Relaxed structures from a DFT study of these cases:
- Ge on Ga's site with added H near the interface of amorphous HfO2 on amorphous InGa3Zn2O8
- Ge on Ga's site near the interface of amorphous HfO2 on amorphous InGa3Zn2O8

They can include metastable forms and reference structures, such as a clean host or a free molecule. Learned potentials proposed many of the starting structures, and made any amorphous part.

A periodic cell (Ga29GeHHf40In10O160Zn20, charge +2), relaxed in r2SCAN:
261
Lattice="11 0 0 0 11 0 0 0 25.96" pbc="T T T"
O 6.295 8.404 0.017
Ga 0.894 4.846 0.18
O 0.624 1.297 0.333
Ga 1.84 9.336 0.521
O 4.292 10.95 0.644
O 4.544 5.724 0.712
O 0.553 8.046 0.835
Zn 4.793 1.851 0.943
O 10.309 5.824 0.942
O 3.462 8.424 0.891
In 9.754 2.404 1.048
O 7.736 9.922 1.346
Zn 7.309 0.815 1.713
O 1.86 5.485 1.677
O 7.208 5.833 1.706
Zn 7.113 7.932 1.762
In 9.826 9.775 1.81
O 1.079 10.345 1.914
Zn 5.736 4.531 2.006
Ga 1.424 1.262 2.076
O 3.181 1.98 2.132
O 6.247 2.578 2.107
Ga 4.529 9.72 2.055
Ga 0.544 6.756 2.273
O 9.061 7.732 2.328
O 9.37 0.834 2.447
O 0.628 2.997 2.35
In 3.499 6.72 2.422
O 8.96 3.705 2.517
Ga 8.943 5.592 2.495
Zn 2.644 3.793 2.638
O 5.261 8.023 2.82
O 5.798 0.01 2.955
O 1.75 7.822 3.174
O 4.279 4.815 3.318
Zn 7.595 2.866 3.532
O 3.391 10.094 3.467
Zn 4.059 0.952 3.631
O 10.638 5.763 3.557
Ga 1.543 9.64 3.701
Ga 0.198 4.027 3.856
O 1.225 0.712 4.037
O 10.349 9.585 3.964
O 8.233 5.989 4.285
In 10.133 0.749 4.448
Ga 6.783 10.575 4.416
In 9.095 7.902 4.472
O 1.941 4.158 4.555
Ga 5.486 7.796 4.651
O 7.124 8.813 4.687
O 3.518 6.794 4.822
O 8.087 0.838 4.944
O 10.277 2.891 4.987
O 6.717 3.431 5.089
Ga 3.527 4.938 5.083
O 3.733 1.854 5.24
Ga 7.247 5.101 5.498
O 1.654 9.301 5.581
O 5.936 6.355 5.668
O 5.911 0.174 5.943
In 1.933 1.204 5.987
Ga 2.75 7.941 6.002
Zn 5.175 2.718 6.061
O 4.574 8.606 6.286
O 10.827 0.282 6.494
O 9.721 7.878 6.479
Zn 0.033 9.283 6.641
Ga 7.516 0.979 6.725
Ga 10.523 3.326 6.737
O 4.241 4.388 6.712
O 10.65 5.119 7.016
Ga 4.734 10.306 7.006
O 7.974 5.083 7.23
O 1.097 2.573 7.341
Zn 5.704 7.217 7.324
O 3.078 10.992 7.397
Ga 9.207 6.442 7.49
O 6.388 2.207 7.571
O 9.218 2.272 7.634
O 2.042 7.346 7.602
O 8.351 10.712 7.861
Ga 10.027 0.584 8.188
Zn 0.906 5.788 8.21
O 7.352 7.563 8.285
O 5.755 10.239 8.539
In 7.775 3.507 8.645
Ga 4.494 4.522 8.556
O 0.423 9.961 8.643
O 4.56 6.481 8.761
Ga 7.44 9.34 8.853
Ga 2.233 10.417 8.913
Zn 5.75 1.206 9.113
Zn 1.715 2.724 9.092
O 3.71 2.975 9.127
O 10.07 6.486 9.161
Ga 2.95 7.318 9.239
O 6.13 4.546 9.537
O 3.335 9.089 9.656
O 2.044 5.788 9.784
O 2.076 0.876 9.995
O 10.027 0.649 10.124
O 7.307 1.962 10.081
In 6.328 6.608 10.113
O 8.854 9.197 10.214
Ga 10.629 9.562 10.292
H 0.601 7.187 10.365
O 8.82 4.142 10.509
O 6.371 8.794 10.52
Ge 9.435 5.809 10.649
O 4.938 0.623 10.719
O 0.885 3.29 10.727
O 0.842 8.074 10.661
Ga 4.793 9.795 10.722
Ga 8.409 0.869 11.061
In 3.624 2.127 11.1
O 8.111 6.741 11.233
Zn 0.979 0.814 11.541
Ga 1.719 4.881 11.477
Zn 7.144 3.381 11.587
O 3.417 4.113 11.666
O 10.807 5.559 11.694
O 5.102 6.656 11.787
Ga 7.838 8.813 11.773
O 0.262 9.963 12.035
In 10.234 3.181 12.173
O 7.722 10.669 12.268
O 4.374 9.382 12.433
O 8.37 2.085 12.515
Ga 4.711 5.063 12.499
Ga 1.012 8.227 12.614
O 2.772 1.156 12.753
O 1.949 6.512 12.794
O 5.942 3.8 12.949
O 0.04 1.465 13.09
Zn 5.553 8.012 13.191
O 1.171 3.93 13.293
O 7.456 8.169 13.402
O 10.463 7.627 13.465
Zn 10.263 10.628 13.546
Zn 3.369 10.378 13.625
O 9.541 4.364 13.755
Hf 0.079 5.691 13.887
Hf 7.362 0.901 14.143
O 2.064 8.754 14.12
Hf 1.81 2.237 14.181
O 4.208 5.368 14.271
Zn 8.881 7.66 14.607
Hf 3.06 6.991 14.692
O 8.787 10.751 14.819
O 5.677 1.946 14.927
O 4.822 7.965 14.969
Hf 5.279 3.9 15.19
O 6.098 10.531 15.205
O 0.239 10.609 15.201
O 2.96 0.086 15.349
O 8.505 2.219 15.32
O 1.526 5.775 15.312
O 3.141 3.065 15.466
O 7.003 4.986 15.556
O 9.942 6.024 15.623
Hf 8.846 4.235 15.73
O 0.667 2.051 15.807
Hf 9.94 0.931 16.139
O 7.936 7.905 16.223
Hf 1.469 9.483 16.19
Hf 4.69 0.642 16.309
Hf 6.12 8.799 16.376
O 2.601 7.69 16.602
O 10.908 8.165 16.795
O 10.932 4.118 16.984
Hf 0.594 6.242 17.077
Hf 1.854 3.071 17.216
O 5.262 4.04 17.169
O 4.652 9.836 17.409
O 5.412 7.264 17.603
O 9.902 10.468 17.577
O 6.03 1.22 17.716
O 8.371 4.366 17.678
O 3.497 1.842 17.843
O 9.539 1.922 17.896
Hf 6.75 5.661 17.854
Hf 9.027 8.565 17.851
O 2.073 10.17 17.901
O 2.128 4.932 17.998
O 7.274 9.657 18.031
Hf 3.603 8.129 18.422
O 1.045 1.835 18.642
O 8.149 6.882 18.736
Hf 5.271 2.854 18.853
Hf 10.035 3.72 18.855
O 10.701 5.82 18.884
O 1.628 7.601 19.033
Hf 2.687 0.532 19.343
Hf 10.148 0.53 19.277
Hf 6.553 0.084 19.383
O 6.052 4.805 19.478
O 10.075 8.452 19.604
O 3.802 6.492 19.669
O 6.968 2.163 19.849
Hf 1.767 5.7 19.933
O 4.671 0.983 20.004
O 3.451 9.491 20.003
O 8.81 4.561 20.209
O 0.807 10.798 20.204
O 8.457 10.87 20.189
O 0.717 3.975 20.29
O 4.158 3.465 20.438
O 9.854 2.17 20.488
Hf 9.426 6.504 20.455
Hf 0.87 8.796 20.572
O 6.217 9.827 21.011
O 2.377 1.64 21.139
Hf 4.734 5.351 21.183
Hf 7.667 3.307 21.342
O 0.383 6.796 21.295
O 8.074 7.71 21.362
Hf 0.581 2.381 21.519
O 2.656 5.605 21.747
Hf 4.408 9.068 21.839
Hf 8.161 9.647 21.873
Hf 4.221 2.039 22.022
O 6.628 4.916 22.007
O 5.32 7.207 22.006
O 10.313 9.479 21.986
O 2.315 8.452 22.076
O 9.116 5.664 22.444
O 6.242 2.158 22.515
O 4.223 10.979 22.506
O 4.247 3.996 22.9
O 8.72 2.82 22.993
Hf 7.254 6.677 22.954
O 0.493 3.521 23.13
Hf 1.661 6.785 23.078
O 0.452 0.965 23.208
O 7.262 8.707 23.538
O 8.718 10.783 23.532
Hf 10.725 10.186 23.792
Hf 9.656 4.409 23.916
O 3.193 1.728 24.024
O 0.377 8.221 23.985
O 4.294 8.925 23.992
Hf 7.124 2.189 24.411
O 3.125 6.363 24.401
O 0.343 5.801 24.508
O 5.825 5.97 24.465
Hf 3.941 10.862 24.535
Hf 1.284 2.194 24.643
O 6.08 0.305 24.681
O 8.535 6.511 24.72
Hf 4.157 4.482 24.792
O 1.926 10.285 24.925
O 8.062 3.891 25.13
Hf 7.527 9.975 25.176
Hf 4.662 7.464 25.33
O 5.441 3.003 25.399
Hf 10.225 7.357 25.395
O 10.708 3.494 25.522
O 2.355 3.821 25.482
O 9.639 9.408 25.527
Zn 7.219 5.469 25.804
O 8.216 1.225 25.886

A periodic cell (Ga29GeHHf40In10O160Zn20, charge +2), relaxed in r2SCAN:
261
Lattice="11 0 0 0 11 0 0 0 25.96" pbc="T T T"
O 6.259 8.406 0.012
Ga 0.873 4.837 0.165
O 0.631 1.303 0.357
Ga 1.815 9.343 0.523
O 4.53 5.716 0.713
O 4.282 10.947 0.652
Zn 4.788 1.846 0.94
O 10.291 5.823 0.937
O 0.482 8.091 0.861
O 3.433 8.417 0.892
In 9.769 2.388 1.061
O 7.727 9.921 1.319
Zn 7.305 0.805 1.699
O 1.839 5.483 1.661
O 7.196 5.815 1.693
Zn 7.093 7.925 1.744
In 9.817 9.76 1.801
O 1.083 10.35 1.933
Zn 5.716 4.527 1.993
Ga 1.429 1.254 2.099
O 3.182 1.978 2.148
O 6.236 2.571 2.101
Ga 4.514 9.709 2.057
Ga 0.529 6.753 2.264
O 9.025 7.728 2.328
O 0.63 2.988 2.369
In 3.484 6.71 2.417
O 9.363 0.817 2.457
O 8.961 3.699 2.514
Ga 8.929 5.587 2.484
Zn 2.634 3.794 2.647
O 5.245 8.011 2.822
O 5.796 10.996 2.96
O 1.743 7.807 3.167
O 4.269 4.813 3.326
Zn 7.582 2.868 3.512
O 3.387 10.08 3.483
Zn 4.065 0.939 3.635
O 10.625 5.761 3.552
Ga 1.538 9.619 3.712
Ga 0.19 4.028 3.862
O 10.339 9.569 3.973
O 1.21 0.689 4.065
O 8.221 5.976 4.277
Ga 6.769 10.553 4.427
In 10.119 0.73 4.464
In 9.074 7.891 4.468
O 1.932 4.177 4.564
Ga 5.461 7.774 4.657
O 7.101 8.788 4.702
O 3.508 6.793 4.838
O 8.079 0.801 4.966
O 10.283 2.879 4.993
O 6.716 3.42 5.08
Ga 3.525 4.937 5.099
O 3.722 1.836 5.244
Ga 7.244 5.09 5.491
O 1.642 9.264 5.596
O 5.911 6.322 5.664
O 5.893 0.143 5.957
In 1.936 1.161 6.001
Zn 5.167 2.712 6.038
Ga 2.754 7.925 6.042
O 4.577 8.578 6.327
O 10.828 0.251 6.548
O 9.717 7.852 6.471
Zn 0.011 9.263 6.639
Ga 7.484 0.962 6.74
Ga 10.537 3.295 6.746
O 4.217 4.358 6.742
Ga 4.734 10.279 7.044
O 10.624 5.079 7.098
O 7.95 5.1 7.234
O 1.127 2.568 7.331
Zn 5.722 7.173 7.331
O 3.059 10.941 7.412
Ga 9.204 6.438 7.506
O 6.363 2.212 7.554
O 9.193 2.244 7.584
O 2.07 7.305 7.648
O 8.321 10.685 7.864
Ga 9.976 0.561 8.207
Zn 0.92 5.775 8.232
O 7.344 7.564 8.309
In 7.789 3.485 8.605
Ga 4.534 4.458 8.585
O 5.724 10.277 8.594
O 0.411 9.86 8.703
O 4.595 6.417 8.776
Ga 7.407 9.347 8.875
Ga 2.227 10.327 8.923
Zn 5.58 1.323 9.128
Zn 1.823 2.679 9.052
O 3.824 2.864 9.179
O 10.1 6.587 9.17
Ga 3.004 7.25 9.278
O 6.171 4.522 9.579
O 3.364 9.034 9.663
O 2.074 5.708 9.815
O 2.078 0.801 9.986
O 7.247 1.96 10.041
O 9.954 0.809 10.08
In 6.34 6.598 10.153
O 8.871 9.215 10.223
Ga 10.671 9.195 10.264
O 8.885 4.145 10.42
H 0.882 6.959 10.503
O 6.396 8.794 10.54
Ge 9.477 5.812 10.624
O 0.957 3.18 10.707
O 0.972 7.9 10.726
Ga 4.807 9.796 10.73
O 4.927 0.625 10.784
Ga 8.354 0.898 11.059
Zn 0.643 0.812 11.219
In 3.489 1.99 11.228
O 8.149 6.728 11.23
Zn 7.042 3.385 11.455
Ga 1.747 4.744 11.506
O 3.472 4.024 11.695
O 10.828 5.468 11.688
O 5.009 6.7 11.755
Ga 7.868 8.818 11.79
O 0.228 9.846 11.967
In 10.127 3.23 12.128
O 7.74 10.667 12.278
O 4.393 9.364 12.437
O 8.255 2.137 12.488
Ga 4.657 5.112 12.507
Ga 1.038 8.166 12.671
O 2.723 1.009 12.895
O 10.885 1.42 12.867
O 6.163 4.154 12.889
O 1.997 6.438 12.865
Zn 5.564 8.019 13.204
O 1.188 3.842 13.26
O 7.471 8.13 13.396
O 10.47 7.535 13.473
Zn 10.347 10.569 13.521
Zn 3.412 10.302 13.7
O 9.617 4.329 13.829
Hf 0.165 5.643 13.928
Hf 7.37 0.848 14.145
Hf 1.508 2.045 14.123
O 2.043 8.709 14.166
O 4.288 5.331 14.348
Zn 8.796 7.409 14.613
O 5.68 2.091 14.675
Hf 3.122 6.982 14.769
O 8.911 10.72 14.785
Hf 5.76 4.096 15.016
O 4.853 8.011 14.995
O 0.588 10.998 15.072
O 8.404 2.181 15.345
O 6.09 10.672 15.268
O 1.609 5.698 15.393
O 2.937 2.512 15.493
O 7.351 5.111 15.568
O 3.284 10.656 15.578
O 0.228 2.427 15.667
O 10.044 5.996 15.669
Hf 9.167 4.089 15.874
Hf 9.925 0.936 16.125
Hf 4.573 1.087 16.126
O 7.877 7.886 16.221
Hf 1.487 9.553 16.215
Hf 6.122 8.928 16.464
O 2.631 7.727 16.634
O 10.955 8.165 16.702
O 5.372 3.968 16.965
O 10.955 4.201 17.138
Hf 0.687 6.288 17.143
Hf 1.792 3.084 17.171
O 5.427 7.242 17.547
O 10.203 10.441 17.475
O 5.931 1.258 17.599
O 8.414 4.332 17.727
Hf 6.852 5.726 17.779
Hf 9.118 8.556 17.76
O 9.481 1.893 17.882
O 3.481 1.952 17.884
O 7.509 9.804 17.866
O 2.164 10.115 17.932
O 2.195 4.895 18.034
O 4.945 9.758 17.97
O 1.02 1.796 18.496
Hf 3.649 8.141 18.462
O 8.225 6.913 18.699
Hf 5.276 2.912 18.78
Hf 10.029 3.703 18.945
O 10.731 5.826 18.942
O 1.619 7.557 18.997
Hf 6.403 0.001 19.227
Hf 10.063 0.458 19.248
Hf 2.677 0.553 19.322
O 6.033 4.854 19.361
O 10.119 8.512 19.546
O 3.81 6.535 19.707
O 6.913 2.153 19.777
O 4.628 0.977 19.981
Hf 1.766 5.667 19.955
O 3.234 9.476 20.111
O 8.359 10.852 20.126
O 0.761 10.857 20.194
O 0.725 3.921 20.307
O 8.828 4.58 20.285
O 4.2 3.48 20.422
O 9.85 2.123 20.452
Hf 9.453 6.548 20.473
Hf 0.953 8.829 20.542
O 6.139 9.784 20.922
O 2.369 1.654 21.114
Hf 4.743 5.36 21.167
Hf 7.611 3.268 21.297
O 0.401 6.83 21.285
O 8.044 7.722 21.327
Hf 0.554 2.298 21.528
O 2.654 5.602 21.76
Hf 8.091 9.664 21.812
Hf 4.37 9.067 21.859
O 10.276 9.485 21.94
Hf 4.22 2.037 21.99
O 6.639 4.924 21.956
O 5.296 7.204 22.022
O 2.28 8.461 22.153
O 6.238 2.148 22.5
O 9.134 5.748 22.5
O 4.233 10.985 22.511
O 8.723 2.803 22.922
O 4.253 3.986 22.886
Hf 7.23 6.7 22.952
O 0.495 3.483 23.115
Hf 1.634 6.783 23.085
O 0.437 0.94 23.212
O 7.171 8.737 23.482
O 8.669 10.779 23.493
Hf 10.669 10.162 23.75
Hf 9.676 4.366 23.85
O 3.183 1.728 24.014
O 0.34 8.215 23.984
O 4.268 8.929 24.002
Hf 7.122 2.195 24.399
O 3.095 6.351 24.413
O 0.307 5.791 24.503
O 5.794 5.962 24.451
Hf 3.931 10.868 24.542
O 6.073 0.319 24.697
Hf 1.282 2.171 24.652
Hf 4.144 4.471 24.774
O 8.441 6.657 24.759
O 1.923 10.3 24.936
O 8.041 3.94 25.027
Hf 7.499 9.953 25.146
Hf 4.631 7.455 25.326
O 5.439 3.003 25.395
Hf 10.187 7.354 25.391
O 10.683 3.482 25.509
O 2.336 3.811 25.47
O 9.605 9.421 25.496
Zn 7.21 5.484 25.784
O 8.22 1.272 25.882

A periodic cell (Ga29GeHHf40In10O160Zn20, charge +2), relaxed in r2SCAN:
261
Lattice="11 0 0 0 11 0 0 0 25.96" pbc="T T T"
O 6.288 8.409 0.003
Ga 0.87 4.856 0.196
O 0.58 1.306 0.339
Ga 1.813 9.342 0.543
O 4.503 5.735 0.735
O 4.288 10.972 0.653
O 0.554 8.028 0.818
O 3.45 8.448 0.917
Zn 4.76 1.877 0.962
O 10.27 5.837 0.951
In 9.698 2.444 1.051
O 7.692 9.955 1.337
Zn 7.268 0.84 1.731
O 1.819 5.514 1.693
O 7.165 5.855 1.688
Zn 7.07 7.96 1.771
In 9.778 9.82 1.813
O 1.017 10.36 1.916
Zn 5.695 4.565 2.041
Ga 1.363 1.291 2.081
O 3.124 2.017 2.122
O 6.21 2.608 2.134
Ga 4.512 9.749 2.082
O 0.57 3.031 2.345
Ga 0.49 6.774 2.287
O 9.024 7.782 2.322
In 3.454 6.765 2.446
O 9.323 0.876 2.458
Ga 8.877 5.639 2.503
O 8.926 3.746 2.552
Zn 2.587 3.825 2.665
O 5.25 8.052 2.856
O 5.753 0.041 2.977
O 1.679 7.855 3.188
O 4.23 4.843 3.35
O 3.331 10.151 3.45
Zn 3.982 0.995 3.634
Zn 7.556 2.903 3.569
O 10.541 5.81 3.574
Ga 1.488 9.676 3.702
Ga 0.102 4.06 3.84
O 1.158 0.759 4.035
O 10.29 9.636 3.98
O 8.086 6.099 4.251
In 10.063 0.78 4.478
O 1.834 4.307 4.523
In 9.039 7.959 4.477
Ga 6.7 10.598 4.465
Ga 5.456 7.775 4.709
O 3.508 6.891 4.781
O 7.067 8.844 4.762
O 8.003 0.885 4.941
O 10.222 2.93 5.006
O 6.636 3.558 5.078
Ga 3.451 5.016 5.081
O 3.598 2.068 5.159
Ga 7.237 5.2 5.558
O 1.649 9.388 5.573
O 5.81 6.316 5.793
O 5.781 0.281 5.924
Zn 5.2 2.564 5.91
In 1.867 1.243 5.987
Ga 2.748 8.027 6.006
O 4.544 8.672 6.292
O 9.773 7.877 6.442
O 10.801 0.304 6.537
Zn 0.035 9.31 6.636
Ga 7.511 1.054 6.761
Ga 10.406 3.331 6.777
O 3.485 4.75 6.932
O 8.22 5.104 7.145
O 10.849 5.09 7.128
Ga 4.692 10.351 7.061
O 3.021 0.085 7.392
O 1.026 2.61 7.352
Zn 5.525 7.24 7.44
O 9.06 2.228 7.519
O 6.287 2.272 7.471
Zn 1.678 5.362 7.463
Ga 9.537 6.392 7.453
O 1.969 7.367 7.54
O 8.305 10.682 7.794
Ga 9.933 0.554 8.22
O 7.234 7.582 8.306
In 7.618 3.608 8.555
O 5.732 10.31 8.556
O 0.331 9.869 8.675
Ga 4.162 4.72 8.757
Ga 7.39 9.349 8.807
Ga 2.148 10.422 8.883
Zn 1.803 2.645 9.049
O 4.432 6.738 8.952
Zn 5.514 1.459 9.094
O 3.781 2.894 9.154
O 5.995 4.755 9.172
O 9.977 6.898 9.26
Ga 2.67 7.37 9.31
O 2.347 5.418 9.516
O 3.318 9.173 9.528
O 9.596 4.088 9.636
H 10.471 3.626 9.768
O 7.144 2.158 9.931
O 1.955 0.836 10.019
Ga 10.664 8.735 10.043
O 9.901 0.991 10.056
In 6.351 6.631 10.101
O 8.87 9.25 10.161
Ge 9.663 5.674 10.478
O 1.229 7.79 10.544
O 6.399 8.828 10.528
Ga 4.769 9.805 10.593
O 4.881 0.618 10.679
O 0.934 3.274 10.706
Ga 8.27 1.268 10.957
In 3.496 2.018 11.145
Zn 0.487 0.473 11.174
O 8.064 5.712 11.152
Ga 1.833 4.91 11.291
O 3.442 4.026 11.739
O 10.903 5.415 11.662
Ga 7.822 9.252 11.701
O 0.065 9.623 11.817
O 5.307 6.492 11.881
O 7.57 0.02 12.178
In 10.504 3.005 12.341
O 4.434 9.272 12.325
O 8.519 2.384 12.407
Ga 1.146 8.081 12.445
Zn 7.792 4.295 12.584
Ga 4.775 4.929 12.56
O 2.026 6.33 12.746
O 3.06 1.096 12.907
O 0.239 1.16 12.994
Zn 5.696 7.989 13.1
O 7.656 8.157 13.098
O 6.086 3.822 13.205
O 10.611 7.509 13.434
O 1.113 3.712 13.522
Zn 10.369 10.374 13.475
Zn 3.464 10.264 13.558
O 9.437 4.45 13.698
Hf 0.172 5.605 13.886
O 2.135 8.668 13.99
Hf 7.345 0.941 14.121
Hf 1.904 1.972 14.248
O 4.206 5.289 14.319
Zn 8.992 7.736 14.463
O 8.814 10.76 14.644
Hf 3.148 6.966 14.655
O 4.947 7.917 14.887
O 5.699 1.92 15.011
O 0.217 10.439 15.179
O 6.154 10.521 15.186
O 8.573 2.215 15.268
Hf 5.287 3.866 15.267
O 1.599 5.782 15.309
O 2.968 10.978 15.327
O 3.179 2.932 15.515
O 10.024 5.948 15.629
O 7.047 4.952 15.678
Hf 8.921 4.197 15.822
O 0.711 1.851 15.877
Hf 9.949 0.825 16.088
O 8.043 8 16.063
Hf 1.548 9.43 16.177
Hf 4.693 0.6 16.318
Hf 6.171 8.76 16.352
O 2.718 7.689 16.562
O 10.981 8.098 16.808
O 10.945 4.028 16.959
Hf 0.627 6.175 17.067
Hf 1.865 2.99 17.226
O 5.264 4.011 17.256
O 4.678 9.773 17.375
O 9.889 10.403 17.544
O 5.483 7.204 17.576
O 6.028 1.155 17.727
O 8.403 4.279 17.737
Hf 9.068 8.493 17.803
O 3.502 1.766 17.862
O 9.575 1.856 17.858
Hf 6.755 5.561 17.895
O 2.064 10.158 17.888
O 2.141 4.858 17.994
O 7.295 9.571 18.027
Hf 3.664 8.056 18.42
O 1.054 1.815 18.687
O 8.188 6.818 18.672
Hf 5.272 2.78 18.902
Hf 10.083 3.643 18.882
O 10.733 5.749 18.877
O 1.682 7.542 19.017
Hf 10.166 0.471 19.245
Hf 6.57 0.015 19.378
Hf 2.696 0.482 19.364
O 6.133 4.689 19.564
O 3.854 6.404 19.637
O 10.103 8.398 19.575
O 6.982 2.086 19.857
Hf 1.793 5.642 19.928
O 4.674 0.938 20.022
O 3.485 9.435 19.983
O 8.867 4.508 20.243
O 0.819 10.74 20.193
O 8.475 10.812 20.161
O 0.74 3.934 20.32
Hf 9.445 6.47 20.447
O 9.881 2.101 20.467
O 4.141 3.434 20.456
Hf 0.887 8.744 20.548
O 6.222 9.802 21.018
O 2.372 1.589 21.154
Hf 4.738 5.316 21.22
Hf 7.623 3.308 21.321
O 0.396 6.76 21.278
O 8.071 7.682 21.33
Hf 0.577 2.329 21.532
O 2.671 5.607 21.748
Hf 4.41 9.051 21.854
Hf 8.177 9.62 21.863
O 5.315 7.191 22.001
O 10.318 9.45 21.974
Hf 4.201 2.015 22.051
O 6.624 4.905 22.062
O 2.316 8.435 22.07
O 9.128 5.686 22.447
O 6.217 2.153 22.511
O 4.213 10.96 22.52
O 4.228 3.983 22.921
O 8.692 2.832 22.967
Hf 7.258 6.678 22.958
O 0.474 3.498 23.133
Hf 1.653 6.775 23.084
O 0.451 0.949 23.22
O 7.266 8.7 23.526
O 8.722 10.769 23.519
Hf 10.719 10.169 23.786
Hf 9.648 4.401 23.902
O 3.176 1.716 24.037
O 0.37 8.21 23.981
O 4.282 8.912 24.004
Hf 7.099 2.195 24.408
O 3.113 6.363 24.407
O 0.33 5.796 24.511
O 5.805 5.973 24.48
Hf 3.925 10.85 24.553
O 6.067 0.305 24.667
Hf 1.264 2.197 24.661
O 8.52 6.502 24.719
Hf 4.138 4.487 24.811
O 1.912 10.282 24.943
O 8.062 3.881 25.134
Hf 7.513 9.984 25.169
O 5.427 3.008 25.407
Hf 10.208 7.357 25.397
Hf 4.648 7.462 25.357
O 10.688 3.505 25.528
O 2.334 3.824 25.495
O 9.626 9.409 25.529
Zn 7.207 5.457 25.798
O 8.187 1.235 25.883
